Relaxed surfaces of Pt5HgZn4 (Cmcm)

Miller indices refer to the conventional cell with roughly a = 2.9 Å, b = 35.8 Å, c = 5.8 Å. A slab's termination, or an adsorbate's site, needn't be the most stable one. Unless it was free, the lattice is the bulk crystal's, which may come from another functional.

A (010) slab (2 Hg, 10 Pt and 8 Zn atoms), relaxed in r2SCAN:
20
Lattice="2.8917 0 0 0 5.7595 0 0 0 31.8427" pbc="T T F"
Hg 0 1.44 7.167
Pt 1.446 2.919 9.148
Pt 1.446 5.721 9.148
Zn 0 1.44 10.763
Zn 0 4.32 10.789
Pt 1.446 0.004 12.513
Pt 1.446 2.875 12.513
Zn 0 1.44 14.212
Zn 0 4.32 14.21
Pt 1.446 0 15.921
Pt 1.446 2.88 15.921
Zn 0 1.44 17.633
Zn 0 4.32 17.631
Pt 1.446 2.884 19.33
Pt 1.446 5.755 19.33
Zn 0 1.44 21.054
Zn 0 4.32 21.079
Pt 1.446 0.039 22.694
Pt 1.446 2.841 22.694
Hg 0 4.32 24.676
